Relaxed surfaces of Dy2Sn2O7 (Fd-3m)

Miller indices refer to the conventional cell with roughly a = 10.4 Å. A slab's termination, or an adsorbate's site, needn't be the most stable one. Unless it was free, the lattice is the bulk crystal's, which may come from another functional.

A (111) slab with Sn4O13 beyond the crystal's formula (Dy18O76Sn22, net moment 2 μB), relaxed in r2SCAN:
116
Lattice="7.343 0 0 0 12.7184 0 0 0 31.3852" pbc="T T F"
O 0.664 2.811 7.798
O 6.691 2.811 7.795
O 2.865 8.916 7.954
O 4.053 8.243 8.463
O 3.667 2.472 9.184
O 2.138 5.206 9.193
O 5.234 5.202 9.168
O 7.29 8.776 9.18
O 1.544 11.511 9.16
O 5.756 11.451 9.179
Sn 1.82 9.522 9.63
Dy 3.661 0.001 9.685
Sn 1.835 3.246 9.679
Sn 5.509 3.244 9.67
Sn 3.7 6.445 9.721
Sn 5.441 9.464 9.715
Dy 0.019 6.402 9.776
Sn 7.321 12.624 9.757
O 5.788 1.212 10.028
O 1.521 1.228 10.083
O 0.001 4.009 10.287
O 2.057 7.563 10.325
O 3.653 10.357 10.276
O 5.37 7.498 10.433
O 2.106 3.287 11.719
O 5.235 3.281 11.708
O 3.653 6.046 11.748
O 1.545 9.726 11.692
O 5.747 9.73 11.737
O 3.668 0.048 11.845
O 7.324 12.456 11.757
O 0.031 6.348 11.952
Dy 3.662 10.594 12.639
Dy 1.832 1.078 12.705
Dy 5.492 1.073 12.737
Dy 0.011 4.235 12.69
Sn 3.675 4.232 12.675
Dy 1.854 7.427 12.682
Dy 5.522 7.415 12.724
Sn 7.335 10.599 12.692
O 7.34 2.118 13.448
O 3.677 8.499 13.443
O 1.566 11.517 13.649
O 3.674 2.431 13.666
O 2.103 5.104 13.672
O 5.252 5.114 13.663
O 7.341 8.793 13.665
O 5.77 11.522 13.66
O 2.107 0.913 15.142
O 5.233 0.912 15.144
O 0.002 4.542 15.188
O 1.566 7.26 15.175
O 5.783 7.253 15.186
O 3.668 10.927 15.179
Dy 0 2.12 15.693
Sn 3.671 2.12 15.693
Sn 1.839 5.298 15.695
Sn 5.509 5.291 15.701
Sn 0 8.479 15.693
Dy 3.671 8.479 15.693
Sn 1.834 11.666 15.684
Sn 5.504 11.66 15.69
O 2.11 3.328 16.241
O 5.236 3.326 16.243
O 3.675 6.031 16.207
O 1.56 9.704 16.199
O 5.777 9.698 16.211
O 7.341 12.416 16.197
O 3.669 1.808 17.719
O 1.573 5.436 17.725
O 5.777 5.441 17.736
O 0.002 8.165 17.72
O 2.091 11.844 17.722
O 5.24 11.854 17.713
O 0.003 2.121 17.938
O 3.666 8.459 17.942
Dy 1.851 3.166 18.648
Sn 3.668 0.008 18.71
Dy 7.332 0.004 18.695
Dy 5.511 3.162 18.681
Sn 0.008 6.359 18.694
Dy 3.681 6.364 18.747
Dy 1.821 9.543 18.661
Dy 5.489 9.531 18.703
O 7.312 10.61 19.433
O 3.675 4.192 19.54
O 0.019 4.502 19.628
O 1.596 7.228 19.648
O 3.69 10.912 19.637
O 2.108 0.958 19.677
O 5.237 0.952 19.666
O 5.797 7.232 19.693
O 1.973 9.46 20.952
O -0.001 0.231 21.098
O 3.69 6.601 21.109
O 5.286 9.395 21.06
O 5.822 3.011 21.303
O 1.555 3.027 21.357
Sn 0.022 4.334 21.628
Dy 7.324 10.556 21.61
Sn 1.834 0.995 21.716
Sn 5.508 0.994 21.706
Dy 3.682 4.239 21.7
Sn 1.902 7.494 21.671
Sn 3.643 10.512 21.665
Sn 5.523 7.436 21.755
O 3.676 1.767 22.201
O 5.799 5.447 22.225
O 1.587 5.507 22.206
O 0.053 8.182 22.205
O 2.109 11.756 22.217
O 5.205 11.752 22.192
O 3.29 8.714 22.922
O 4.477 8.042 23.431
O 0.652 1.429 23.59
O 6.679 1.429 23.587

A (111) slab with Sn4O13 beyond the crystal's formula (Dy18O76Sn22), relaxed in r2SCAN:
116
Lattice="7.343 0 0 0 12.7184 0 0 0 31.3852" pbc="T T F"
O 3.555 7.151 7.617
O 3.725 8.487 7.62
O 2.56 9.165 7.628
O 0 2.082 8.706
O 3.664 2.412 9.163
O 2.057 5.059 9.165
O 5.261 5.063 9.17
O 7.316 8.812 9.182
O 5.818 11.541 9.179
O 1.517 11.565 9.191
Sn 3.654 6.257 9.635
Sn 7.341 0.151 9.704
Sn 1.735 3.087 9.693
Sn 5.59 3.087 9.697
Dy 7.327 6.321 9.707
Sn 1.793 9.586 9.651
Dy 3.658 0.015 9.78
Sn 5.563 9.603 9.761
O 2.101 7.567 10.136
O 5.203 7.586 10.062
O 3.679 10.294 10.107
O 1.722 1.135 10.401
O 5.611 1.125 10.384
O 7.333 4.07 10.363
O 2.083 3.33 11.732
O 5.249 3.319 11.735
O 3.688 6.054 11.682
O 1.583 9.7 11.694
O 7.332 12.427 11.739
O 5.747 9.674 11.761
O 7.325 6.41 11.872
O 3.67 12.658 11.963
Dy 1.843 1.064 12.711
Dy 5.502 1.056 12.71
Dy 0 4.24 12.67
Sn 3.667 4.23 12.662
Dy 1.84 7.422 12.657
Dy 5.492 7.401 12.716
Sn 0.009 10.611 12.682
Dy 3.66 10.593 12.757
O 3.659 8.457 13.444
O 0 2.13 13.453
O 2.11 5.168 13.648
O 0.021 8.792 13.645
O 3.666 2.437 13.679
O 5.225 5.153 13.659
O 1.568 11.49 13.671
O 5.787 11.489 13.676
O 5.782 7.261 15.139
O 2.105 0.901 15.188
O 5.234 0.904 15.187
O 7.341 4.554 15.177
O 1.562 7.259 15.166
O 3.671 10.912 15.151
Dy 0.013 2.144 15.687
Sn 3.67 2.118 15.707
Sn 1.836 5.299 15.693
Sn 5.507 5.299 15.693
Sn 0.001 8.481 15.679
Dy 3.658 8.454 15.699
Sn 1.836 11.659 15.693
Sn 5.507 11.659 15.693
O 2.11 3.339 16.219
O 5.233 3.337 16.247
O 3.674 6.045 16.208
O 1.567 9.698 16.197
O 5.78 9.695 16.198
O 0 12.405 16.235
O 3.651 1.807 17.741
O 1.561 5.431 17.737
O 5.79 5.446 17.726
O 0.006 8.161 17.706
O 2.104 11.827 17.714
O 5.227 11.828 17.71
O 0.013 2.141 17.941
O 3.671 8.469 17.932
Dy 0.011 0.006 18.628
Dy 1.831 3.176 18.729
Dy 5.522 3.198 18.669
Sn 0.004 6.368 18.723
Dy 3.672 6.359 18.716
Dy 1.828 9.535 18.674
Dy 5.513 9.543 18.675
Sn 3.662 12.706 18.704
O 0.001 10.66 19.422
O 3.69 4.188 19.513
O 5.267 0.925 19.624
O 3.683 10.89 19.647
O 2.088 0.898 19.691
O 7.326 4.545 19.703
O 1.588 7.268 19.653
O 5.766 7.28 19.65
O 3.681 6.529 21.022
O 1.95 9.464 20.984
O 5.403 9.473 21.001
O 1.57 3.032 21.249
O 7.335 0.304 21.278
O 5.811 3.012 21.323
Sn 5.452 0.995 21.624
Dy 0.014 10.584 21.606
Sn 1.878 1.012 21.734
Sn 0.018 4.342 21.75
Dy 3.687 4.278 21.678
Sn 1.936 7.512 21.692
Sn 5.425 7.512 21.688
Sn 3.674 10.448 21.681
O 3.698 1.787 22.204
O 1.614 5.539 22.22
O 5.754 5.535 22.215
O 0.008 8.187 22.223
O 2.154 11.752 22.194
O 5.196 11.777 22.207
O 3.672 8.517 22.679
O 1.112 1.434 23.757
O 7.289 2.112 23.766
O 0.116 3.448 23.768

A (111) slab with Sn4O13 beyond the crystal's formula (Dy18O76Sn22, net moment 2 μB), relaxed in r2SCAN:
116
Lattice="7.343 0 0 0 12.7184 0 0 0 31.3852" pbc="T T F"
O 3.632 8.386 7.415
O 3.209 7.128 7.611
O 2.687 9.321 7.63
O 0.005 2.078 8.701
O 3.659 2.408 9.162
O 2.045 5.059 9.158
O 5.246 5.059 9.154
O 0.001 8.822 9.185
O 5.823 11.543 9.168
O 1.532 11.561 9.194
Sn 3.637 6.258 9.615
Sn 0.004 0.148 9.701
Sn 1.728 3.089 9.688
Sn 5.584 3.088 9.693
Dy 7.303 6.329 9.691
Sn 1.815 9.581 9.659
Dy 3.655 0.017 9.778
Sn 5.578 9.609 9.75
O 5.186 7.6 9.871
O 3.693 10.296 10.139
O 2.1 7.568 10.176
O 1.719 1.137 10.406
O 5.615 1.126 10.38
O 7.324 4.072 10.354
O 2.08 3.345 11.724
O 5.247 3.322 11.732
O 3.725 6.07 11.667
O 1.59 9.702 11.703
O 7.327 12.416 11.734
O 5.762 9.631 11.753
O 7.303 6.421 11.86
O 3.671 12.658 11.963
Dy 1.851 7.423 12.622
Dy 1.844 1.063 12.707
Dy 5.502 1.056 12.706
Sn 3.667 4.242 12.652
Dy 7.341 4.243 12.656
Sn 0.009 10.601 12.682
Dy 3.658 10.588 12.749
Dy 5.51 7.401 12.789
O 0.002 2.133 13.443
O 3.654 8.456 13.454
O 2.112 5.188 13.636
O 3.663 2.443 13.668
O 5.222 5.154 13.664
O 0.024 8.788 13.658
O 1.567 11.488 13.671
O 5.783 11.474 13.671
O 5.781 7.264 15.143
O 2.102 0.9 15.179
O 5.232 0.901 15.174
O 7.34 4.558 15.173
O 1.561 7.26 15.194
O 3.671 10.911 15.157
Dy 0.036 2.141 15.677
Sn 3.668 2.116 15.692
Sn 1.836 5.299 15.693
Sn 5.507 5.299 15.693
Sn 0.004 8.483 15.693
Dy 3.635 8.457 15.708
Sn 1.836 11.659 15.693
Sn 5.507 11.659 15.693
O 2.11 3.339 16.191
O 5.234 3.335 16.242
O 3.674 6.04 16.213
O 1.569 9.699 16.206
O 5.783 9.697 16.211
O 0.001 12.406 16.228
O 3.648 1.811 17.727
O 1.559 5.41 17.749
O 5.793 5.445 17.721
O 0.008 8.156 17.717
O 2.105 11.83 17.714
O 5.231 11.843 17.714
O 0.018 2.143 17.932
O 3.669 8.466 17.942
Dy 0.013 0.011 18.637
Dy 5.504 3.198 18.596
Sn 0.005 6.357 18.734
Dy 3.673 6.356 18.729
Dy 1.827 9.536 18.679
Dy 5.513 9.542 18.679
Sn 3.663 12.716 18.704
Dy 1.82 3.176 18.763
O 0 10.659 19.422
O 3.712 4.177 19.525
O 5.253 0.968 19.632
O 2.081 0.896 19.682
O 7.289 4.528 19.718
O 1.592 7.253 19.661
O 5.768 7.277 19.653
O 3.687 10.901 19.651
O 3.691 6.527 21.031
O 1.952 9.462 20.98
O 5.399 9.472 21.005
O 7.322 0.302 21.246
O 1.571 3.031 21.21
O 5.829 2.998 21.515
Sn 5.436 0.989 21.635
Dy 0.016 10.582 21.607
Sn 1.857 1.017 21.726
Dy 3.711 4.27 21.694
Sn 1.943 7.51 21.697
Sn 5.43 7.511 21.692
Sn 3.667 10.45 21.684
Sn 0.035 4.34 21.771
O 3.671 1.777 22.2
O 1.626 5.54 22.227
O 5.768 5.54 22.231
O 0.013 8.191 22.223
O 2.14 11.756 22.191
O 5.192 11.774 22.217
O 3.666 8.521 22.684
O 0.984 1.277 23.755
O 0.462 3.471 23.775
O 0.039 2.213 23.97

A (111) slab with Sn4O15 beyond the crystal's formula (Dy18O78Sn22), relaxed in r2SCAN:
118
Lattice="7.343 0 0 0 12.7184 0 0 0 31.3852" pbc="T T F"
O 2.841 0.334 7.733
O 1.727 2.322 7.721
O 1.616 0.954 7.793
O 5.512 8.332 7.942
O 5.519 6.997 8.39
O 5.541 0.747 9.203
O 0.246 4.443 9.191
O 3.437 4.443 9.169
O 1.843 7.112 9.203
O 3.935 10.745 9.236
O 7.094 10.78 9.198
Sn 1.843 3.242 9.65
Dy 5.513 3.195 9.727
Sn 3.721 6.375 9.722
Sn 7.304 6.382 9.725
Dy 1.859 9.524 9.725
Sn 5.518 9.544 9.67
Sn 3.693 12.716 9.67
Sn 7.315 12.706 9.785
O 0.279 1.974 10.204
O 3.416 1.989 10.184
O 1.829 11.996 10.237
O 3.914 8.339 10.281
O 7.125 8.357 10.271
O 5.511 5.493 10.378
O 1.834 3.501 11.697
O 0.269 6.234 11.748
O 3.408 6.224 11.747
O 5.52 9.852 11.719
O 3.942 12.579 11.715
O 7.086 12.587 11.783
O 5.515 3.143 11.894
O 1.842 9.556 11.887
Dy 0.018 2.131 12.698
Dy 3.67 2.109 12.674
Sn 1.838 5.307 12.685
Dy 5.508 5.294 12.701
Dy 3.677 8.469 12.684
Dy 7.339 8.482 12.685
Dy 1.848 11.666 12.701
Sn 5.498 11.653 12.7
O 1.845 1.065 13.442
O 5.509 7.419 13.444
O 5.487 0.742 13.671
O 0.276 4.387 13.657
O 3.4 4.383 13.656
O 1.841 7.117 13.667
O 3.928 10.757 13.661
O 7.074 10.752 13.667
O 3.941 2.274 15.167
O 7.073 2.276 15.152
O 5.509 4.976 15.175
O 0.272 8.64 15.178
O 3.401 8.64 15.177
O 1.837 11.352 15.164
Dy 1.836 1.06 15.693
Sn 5.507 1.06 15.693
Sn 0.003 4.238 15.69
Sn 3.67 4.236 15.689
Sn 1.836 7.419 15.693
Dy 5.507 7.419 15.693
Sn 0.002 10.602 15.696
Sn 3.669 10.6 15.695
O 1.834 3.486 16.221
O 0.27 6.198 16.208
O 3.399 6.198 16.207
O 5.506 9.862 16.21
O 3.941 12.563 16.233
O 7.074 12.564 16.218
O 5.528 1.377 17.714
O 3.941 4.086 17.718
O 7.087 4.081 17.724
O 1.83 7.721 17.719
O 0.271 10.456 17.729
O 3.396 10.451 17.728
O 1.827 1.055 17.943
O 5.505 7.419 17.941
Dy 0.001 0.011 18.711
Dy 1.823 3.172 18.684
Sn 5.517 3.185 18.685
Dy 3.675 6.356 18.7
Dy 7.337 6.369 18.701
Sn 1.833 9.531 18.7
Dy 5.507 9.544 18.684
Dy 3.653 12.707 18.687
O 1.83 5.282 19.498
O 5.499 11.695 19.491
O 3.929 2.251 19.602
O 0.263 8.614 19.639
O 3.402 8.604 19.637
O 7.073 2.259 19.67
O 5.495 4.986 19.666
O 1.837 11.337 19.688
O 5.503 9.345 21.007
O 1.843 2.842 21.148
O 3.89 6.482 21.114
O 7.101 6.499 21.104
O 0.255 0.131 21.201
O 3.392 0.145 21.181
Sn 3.699 2.132 21.601
Sn 7.322 2.122 21.715
Dy 1.812 5.314 21.66
Sn 5.497 5.294 21.715
Sn 3.71 8.456 21.66
Sn 7.293 8.463 21.663
Sn 1.828 11.596 21.735
Dy 5.501 11.643 21.658
O 7.079 4.093 22.149
O 5.474 1.372 22.183
O 3.921 4.058 22.188
O 1.828 7.727 22.182
O 0.234 10.396 22.216
O 3.426 10.395 22.194
O 5.495 7.841 22.995
O 5.503 6.506 23.443
O 2.055 1.166 23.593
O 0.831 1.786 23.652
O 1.944 12.516 23.664

A (111) slab with Sn4O15 beyond the crystal's formula (Dy18O78Sn22, net moment 2 μB), relaxed in r2SCAN:
118
Lattice="7.343 0 0 0 12.7184 0 0 0 31.3852" pbc="T T F"
O 2.417 1.392 7.134
O 2.016 2.592 7.479
O 5.505 8.346 7.951
O 2.169 0.422 8.091
O 5.513 6.982 8.46
O 5.501 0.72 9.185
O 0.265 4.447 9.16
O 3.443 4.448 9.166
O 1.847 7.109 9.204
O 3.912 10.767 9.204
O 7.095 10.783 9.167
Sn 5.508 9.54 9.634
Dy 5.524 3.202 9.729
Sn 1.854 3.264 9.658
Sn 3.748 6.392 9.707
Sn 7.289 6.394 9.706
Dy 1.851 9.502 9.739
Sn 3.659 12.708 9.709
Sn 7.321 12.692 9.754
O 0.294 1.968 10.015
O 3.417 2 10.146
O 3.896 8.358 10.304
O 7.133 8.368 10.289
O 1.818 11.951 10.314
O 5.521 5.448 10.393
O 1.807 3.476 11.698
O 0.271 6.228 11.737
O 3.413 6.213 11.736
O 5.521 9.876 11.694
O 3.938 12.609 11.736
O 7.061 12.643 11.758
O 5.527 3.116 11.894
O 1.84 9.545 11.908
Dy 3.669 2.11 12.692
Sn 1.838 5.305 12.676
Dy 5.511 5.291 12.688
Dy 3.677 8.464 12.674
Dy 7.338 8.475 12.669
Dy 1.842 11.658 12.703
Sn 5.502 11.659 12.688
Dy 0.003 2.126 12.755
O 1.842 1.061 13.45
O 5.51 7.413 13.441
O 3.397 4.372 13.648
O 5.492 0.739 13.681
O 0.276 4.391 13.66
O 1.843 7.108 13.667
O 3.932 10.764 13.659
O 7.082 10.774 13.659
O 7.072 2.278 15.141
O 3.94 2.271 15.162
O 5.505 4.969 15.179
O 0.275 8.644 15.176
O 3.406 8.635 15.178
O 1.84 11.354 15.176
Dy 1.836 1.06 15.692
Sn 5.508 1.06 15.692
Sn 0.002 4.246 15.694
Sn 3.667 4.236 15.69
Sn 1.836 7.419 15.693
Dy 5.507 7.419 15.693
Sn 0.005 10.603 15.695
Sn 3.67 10.593 15.691
O 1.832 3.485 16.209
O 0.266 6.203 16.207
O 3.397 6.194 16.21
O 5.51 9.869 16.206
O 3.943 12.56 16.243
O 7.075 12.568 16.223
O 5.523 1.381 17.703
O 3.933 4.064 17.726
O 7.083 4.074 17.726
O 1.828 7.73 17.719
O 3.396 10.448 17.725
O 0.275 10.467 17.737
O 1.83 1.059 17.934
O 5.504 7.426 17.944
Dy 3.67 12.712 18.628
Dy 0.003 0.01 18.694
Dy 1.83 3.18 18.681
Sn 5.513 3.179 18.697
Dy 3.677 6.363 18.716
Dy 7.338 6.374 18.711
Sn 1.834 9.533 18.71
Dy 5.504 9.548 18.697
O 1.831 5.293 19.476
O 5.488 11.723 19.491
O 3.955 2.194 19.627
O 7.077 2.229 19.649
O 0.259 8.626 19.649
O 3.401 8.61 19.648
O 5.494 4.962 19.691
O 1.866 11.363 19.688
O 5.494 9.391 20.992
O 1.854 2.887 21.072
O 3.881 6.47 21.096
O 7.119 6.481 21.081
O 0.254 0.119 21.239
O 3.377 0.152 21.374
Sn 3.695 2.146 21.631
Dy 1.821 5.336 21.646
Sn 0.013 2.13 21.676
Sn 3.726 8.444 21.679
Sn 7.266 8.446 21.678
Sn 1.817 11.574 21.728
Dy 5.49 11.637 21.657
Sn 5.507 5.298 21.751
O 5.514 1.4 22.2
O 3.919 4.056 22.218
O 7.103 4.072 22.18
O 1.825 7.729 22.181
O 0.228 10.39 22.219
O 3.405 10.391 22.226
O 5.502 7.856 22.924
O 1.498 1.696 23.296
O 5.51 6.491 23.433
O 1.65 12.245 23.908
O 1.247 0.727 24.252

A (111) slab with Sn4O11 beyond the crystal's formula (Dy18O74Sn22, net moment 2 μB), relaxed in r2SCAN:
114
Lattice="7.343 0 0 0 12.7184 0 0 0 31.3852" pbc="T T F"
O 4.849 6.671 7.766
O 6.165 6.671 7.766
O 1.836 1.086 8.702
O 3.929 10.834 9.128
O 7.085 10.834 9.128
O 5.507 0.763 9.171
O 0.3 4.319 9.174
O 3.372 4.319 9.174
O 1.836 7.056 9.172
Sn 0.097 0.086 9.691
Sn 3.574 0.086 9.691
Sn 1.836 3.028 9.701
Sn 0 6.288 9.655
Sn 3.672 6.288 9.655
Dy 1.836 9.519 9.698
Sn 5.507 9.682 9.719
Dy 5.507 3.144 9.8
O 3.972 8.341 9.982
O 7.043 8.341 9.982
O 5.507 5.534 10.281
O 1.836 11.793 10.34
O 0.123 2.032 10.408
O 3.548 2.032 10.408
O 1.836 3.479 11.738
O 0.271 6.27 11.699
O 3.401 6.27 11.699
O 5.507 9.815 11.725
O 3.923 12.54 11.724
O 7.091 12.54 11.724
O 1.836 9.458 11.865
O 5.507 3.208 11.984
Dy 3.673 2.125 12.718
Dy 7.342 2.125 12.718
Sn 1.836 5.305 12.654
Dy 5.507 5.312 12.687
Dy 0.007 8.464 12.733
Dy 3.664 8.464 12.733
Dy 1.836 11.649 12.66
Sn 5.507 11.665 12.678
O 1.836 1.037 13.45
O 5.507 7.426 13.451
O 5.507 0.745 13.668
O 0.265 4.439 13.665
O 3.407 4.439 13.665
O 1.836 7.096 13.668
O 3.948 10.731 13.655
O 7.067 10.731 13.655
O 0.273 8.624 15.137
O 3.399 8.624 15.137
O 3.944 2.286 15.185
O 7.071 2.286 15.185
O 5.507 5.004 15.183
O 1.836 11.32 15.181
Dy 1.836 1.06 15.693
Sn 5.507 1.06 15.693
Sn 3.673 4.249 15.696
Sn 7.342 4.249 15.696
Sn 1.836 7.419 15.693
Dy 5.507 7.419 15.693
Sn 3.673 10.589 15.689
Sn 7.342 10.589 15.689
O 1.836 3.518 16.204
O 0.273 6.214 16.249
O 3.399 6.214 16.249
O 5.507 9.834 16.202
O 3.944 12.552 16.2
O 7.071 12.552 16.2
O 5.507 1.375 17.717
O 3.948 4.107 17.73
O 7.067 4.107 17.73
O 1.836 7.742 17.717
O 0.265 10.399 17.72
O 3.407 10.399 17.72
O 1.836 1.082 17.935
O 5.507 7.412 17.935
Dy 1.836 3.19 18.725
Sn 5.507 3.173 18.708
Dy 0.007 6.374 18.652
Dy 3.664 6.374 18.652
Sn 1.836 9.534 18.731
Dy 5.507 9.526 18.698
Dy 3.673 12.714 18.667
Dy 7.342 12.714 18.667
O 5.507 11.631 19.402
O 1.836 5.38 19.52
O 1.836 11.359 19.647
O 3.923 2.299 19.661
O 7.091 2.299 19.661
O 5.507 5.023 19.66
O 0.271 8.568 19.687
O 3.401 8.568 19.687
O 0.123 0.088 20.977
O 3.548 0.088 20.977
O 1.836 3.045 21.045
O 5.507 9.305 21.105
O 3.972 6.497 21.403
O 7.043 6.497 21.403
Dy 5.507 11.694 21.586
Sn 0.097 2.034 21.694
Sn 3.574 2.034 21.694
Sn 5.507 5.156 21.666
Dy 1.836 5.319 21.687
Sn 0 8.55 21.73
Sn 3.672 8.55 21.73
Sn 1.836 11.81 21.684
O 5.507 1.356 22.214
O 1.836 7.782 22.213
O 0.3 10.519 22.211
O 3.372 10.519 22.211
O 3.929 4.004 22.257
O 7.085 4.004 22.257
O 1.836 1.033 22.683
O 4.849 8.167 23.619
O 6.165 8.167 23.619

A (111) slab with Dy4O11 beyond the crystal's formula (Dy22O74Sn18), relaxed in r2SCAN:
114
Lattice="7.343 0 0 0 12.7184 0 0 0 34.3829" pbc="T T F"
O 4.107 6.555 9.092
O 5.105 5.863 9.749
O 3.925 7.768 9.729
O 0.149 2.054 10.308
O 3.551 2.057 10.326
O 1.843 11.823 10.286
O 7.239 8.421 10.399
O 5.542 11.719 10.635
O 1.836 5.248 10.652
Sn 1.842 1.052 10.965
Dy 5.562 1.104 11.21
Sn 5.615 7.504 11.169
Dy 0.06 10.682 11.18
Dy 3.561 4.1 11.325
Dy 1.693 7.324 11.3
Dy 0.195 4.029 11.384
Dy 3.649 10.906 11.364
O 5.529 3.292 12.022
O 1.973 9.492 11.969
O 6.984 6.354 12.115
O 4.054 6.554 12.127
O 5.255 9.228 12.099
O 0.346 0.207 12.178
O 3.339 0.231 12.222
O 1.865 2.79 12.244
O 1.809 7.042 13.608
O 7.064 10.733 13.578
O 5.513 0.775 13.663
O 0.296 4.366 13.733
O 3.375 4.406 13.68
O 3.961 10.818 13.711
Sn 5.486 9.537 14.141
Sn 3.664 0.048 14.217
Dy 5.518 3.185 14.224
Sn 7.316 6.328 14.191
Sn 3.688 6.373 14.156
Dy 1.847 9.544 14.158
Sn 0.011 12.715 14.156
Sn 1.849 3.152 14.261
O 7.049 8.304 14.616
O 5.498 5.601 14.741
O 3.912 8.335 14.694
O 1.832 11.96 14.726
O 0.282 1.946 14.771
O 3.437 1.993 14.791
O 0.279 6.237 16.216
O 3.38 6.233 16.2
O 5.52 9.828 16.185
O 3.924 12.544 16.235
O 7.061 12.507 16.186
O 1.826 3.503 16.264
O 1.829 9.523 16.433
O 5.516 3.196 16.476
Dy 0 2.12 17.191
Dy 3.671 2.12 17.191
Sn 1.839 5.329 17.206
Dy 5.511 5.306 17.228
Dy 0 8.479 17.191
Dy 3.671 8.479 17.191
Sn 5.504 11.629 17.177
Dy 1.832 11.652 17.155
O 1.827 1.044 17.907
O 5.514 7.435 17.95
O 5.517 0.737 18.119
O 3.419 4.414 18.148
O 0.282 4.451 18.197
O 1.823 7.13 18.198
O 3.963 10.724 18.183
O 7.064 10.721 18.167
O 3.906 2.247 19.591
O 7.061 2.294 19.612
O 1.845 11.357 19.642
O 5.511 4.998 19.657
O 3.431 8.623 19.689
O 0.294 8.654 19.767
Sn 5.494 1.088 20.122
Dy 1.825 1.055 20.159
Sn 3.679 4.191 20.166
Sn 7.332 4.243 20.227
Sn 1.857 7.421 20.242
Dy 5.496 7.414 20.225
Sn 0.026 10.63 20.192
Sn 3.655 10.585 20.227
O 7.047 12.592 20.65
O 1.83 3.464 20.72
O 3.382 6.14 20.672
O 3.968 12.552 20.703
O 0.279 6.225 20.805
O 5.534 9.916 20.775
O 5.478 1.449 22.139
O 4.004 4.009 22.161
O 6.997 4.032 22.205
O 2.088 7.73 22.284
O 3.289 10.403 22.255
O 0.359 10.604 22.268
O 1.814 0.947 22.361
O 5.37 7.466 22.414
Dy 7.148 0.211 22.999
Dy 3.694 6.052 23.019
Dy 3.782 0.139 23.058
Dy 5.65 9.633 23.083
Dy 1.781 3.135 23.173
Dy 7.283 6.276 23.203
Sn 1.728 9.454 23.214
Sn 5.501 3.187 23.418
O 1.801 5.239 23.748
O 5.507 11.71 23.731
O 0.104 8.537 23.984
O 3.792 2.183 24.057
O 7.194 2.186 24.075
O 5.5 5.135 24.097
O 2.238 11.095 24.634
O 3.418 9.19 24.654
O 3.236 10.403 25.291

A (111) slab with Dy4O11 beyond the crystal's formula (Dy22O74Sn18, net moment 2 μB), relaxed in r2SCAN:
114
Lattice="7.343 0 0 0 12.7184 0 0 0 34.3829" pbc="T T F"
O 4.12 6.614 9.047
O 5.138 5.947 9.62
O 3.933 7.805 9.66
O 0.148 2.058 10.305
O 3.545 2.053 10.325
O 1.846 11.817 10.274
O 7.232 8.417 10.39
O 1.84 5.245 10.643
O 5.541 11.721 10.63
Sn 1.839 1.043 10.954
Dy 5.562 1.108 11.199
Sn 5.628 7.525 11.195
Dy 0.073 10.709 11.178
Dy 3.535 4.049 11.335
Dy 1.671 7.316 11.312
Dy 0.198 4.011 11.381
Dy 3.642 10.92 11.363
O 5.526 3.301 12.018
O 1.975 9.485 11.965
O 6.986 6.351 12.115
O 4.059 6.555 12.085
O 5.247 9.24 12.102
O 0.343 0.199 12.178
O 3.329 0.226 12.23
O 1.857 2.781 12.256
O 1.812 7.033 13.601
O 7.065 10.73 13.583
O 5.511 0.78 13.665
O 0.295 4.365 13.737
O 3.372 4.407 13.676
O 3.958 10.816 13.722
Sn 3.692 6.371 14.144
Sn 5.487 9.541 14.145
Sn 3.663 0.051 14.217
Dy 5.52 3.18 14.223
Sn 7.32 6.323 14.198
Dy 1.85 9.554 14.155
Sn 0.01 12.717 14.152
Sn 1.847 3.152 14.268
O 7.051 8.3 14.607
O 5.496 5.603 14.73
O 3.915 8.329 14.683
O 1.83 11.961 14.73
O 0.28 1.946 14.775
O 3.437 1.996 14.795
O 0.277 6.238 16.219
O 3.378 6.233 16.193
O 5.518 9.822 16.188
O 3.922 12.543 16.235
O 7.058 12.504 16.183
O 1.824 3.502 16.268
O 1.83 9.522 16.43
O 5.517 3.198 16.476
Dy 1.832 11.654 17.149
Dy 0 2.12 17.191
Dy 3.671 2.12 17.191
Sn 1.841 5.33 17.207
Dy 5.511 5.304 17.234
Dy 0 8.479 17.191
Dy 3.671 8.479 17.191
Sn 5.502 11.628 17.175
O 1.826 1.042 17.907
O 5.513 7.436 17.953
O 5.519 0.737 18.114
O 3.421 4.415 18.148
O 0.285 4.454 18.2
O 1.825 7.136 18.195
O 3.965 10.725 18.19
O 7.066 10.72 18.164
O 3.906 2.244 19.588
O 7.063 2.294 19.607
O 5.513 4.997 19.653
O 3.428 8.629 19.7
O 1.847 11.355 19.653
O 0.292 8.658 19.776
Sn 5.496 1.088 20.115
Dy 1.823 1.06 20.16
Sn 3.68 4.189 20.166
Sn 7.333 4.241 20.231
Sn 1.856 7.416 20.238
Dy 5.493 7.404 20.228
Sn 0.023 10.635 20.185
Sn 3.651 10.587 20.239
O 7.048 12.593 20.646
O 1.832 3.459 20.718
O 3.385 6.142 20.661
O 3.971 12.551 20.706
O 0.278 6.228 20.8
O 5.531 9.925 20.782
O 5.486 1.459 22.127
O 4.014 4.013 22.153
O 7 4.041 22.205
O 2.096 7.718 22.28
O 3.284 10.403 22.298
O 0.357 10.607 22.268
O 1.817 0.939 22.365
O 5.368 7.473 22.418
Dy 3.808 0.191 23.048
Dy 7.145 0.229 23.002
Dy 3.701 6.038 23.02
Dy 5.672 9.642 23.071
Dy 1.781 3.131 23.184
Dy 7.27 6.249 23.204
Sn 1.715 9.433 23.188
Sn 5.504 3.196 23.429
O 5.503 11.713 23.74
O 1.802 5.237 23.753
O 0.111 8.541 23.993
O 3.798 2.186 24.058
O 7.195 2.182 24.078
O 5.497 5.141 24.109
O 3.41 9.153 24.723
O 2.205 11.011 24.763
O 3.223 10.344 25.336
